Relaxed structures from a DFT study of the gas-phase protolysis WF6 + HN(CH3)2 → W(N(CH3)2)F5 + HF

They can include metastable forms and fragments. Learned potentials proposed many of the starting structures.

The reactants' complex (2 C, 6 F, 7 H, 1 N and 1 W atoms, singlet), relaxed in ωB97X-D3(BJ):
17
pbc="F F F"
W -1.376 -0.963 0.206
F 0.106 -2.058 -0.095
F -2.078 0.774 0.366
F -0.513 -0.809 1.852
F -2.801 -1.255 1.362
F -1.489 -0.498 -1.61
F -2.194 -2.478 -0.497
C 1.417 0.047 -1.102
H 2.028 -0.656 -0.524
H 0.998 -0.475 -1.971
H 2.043 0.887 -1.439
N 0.319 0.549 -0.25
H -0.231 1.196 -0.808
C 0.844 1.298 0.91
H 1.486 2.124 0.563
H 1.431 0.62 1.54
H 0.01 1.699 1.497
